Relaxed crystal structures

Sr2CoTaO6 (Fm-3m), relaxed in r2SCAN+U:
{"group": "Fm-3m", "cell": {"a": 7.773}, "sites": [["Sr", "8c", 0.25, 0.25, 0.25], ["Co", "4a", 0, 0, 0], ["Ta", "4b", 0.5, 0.5, 0.5], ["O", "24e", 0.2464, 0, 0]]}

Ba2CoNbO6 (C2/m), relaxed in r2SCAN+U:
{"group": "C2/m", "cell": {"a": 9.959, "b": 5.846, "c": 10.066, "beta": 110.2}, "sites": [["Ba", "4i", 0.1313, 0, 0.3989], ["Ba", "4i", 0.2868, 0, 0.8528], ["Co", "2a", 0, 0, 0], ["Co", "2d", 0.5, 0, 0.5], ["Nb", "4i", 0.4062, 0, 0.2274], ["O", "4i", 0.6053, 0, 0.3707], ["O", "8j", 0.3791, 0.224, 0.3731], ["O", "4i", 0.1951, 0, 0.1244], ["O", "8j", 0.9467, 0.2556, 0.1185]]}

CoPO4 (Cmcm), relaxed in r2SCAN+U:
{"group": "Cmcm", "cell": {"a": 5.251, "b": 7.696, "c": 6.306}, "sites": [["Co", "4a", 0, 0, 0], ["P", "4c", 0, 0.3499, 0.25], ["O", "8f", 0, 0.2383, 0.0495], ["O", "8g", 0.2427, 0.4643, 0.25]]}

Ba2CoSbO6 (C2/m), relaxed in r2SCAN+U:
{"group": "C2/m", "cell": {"a": 9.926, "b": 5.833, "c": 10.166, "beta": 110.02}, "sites": [["Ba", "4i", 0.1294, 0, 0.3961], ["Ba", "4i", 0.2921, 0, 0.8596], ["Co", "2a", 0, 0, 0], ["Co", "2d", 0.5, 0, 0.5], ["Sb", "4i", 0.4036, 0, 0.2287], ["O", "4i", 0.6043, 0, 0.3697], ["O", "8j", 0.3793, 0.222, 0.3716], ["O", "4i", 0.1913, 0, 0.1293], ["O", "8j", 0.9411, 0.2552, 0.1152]]}
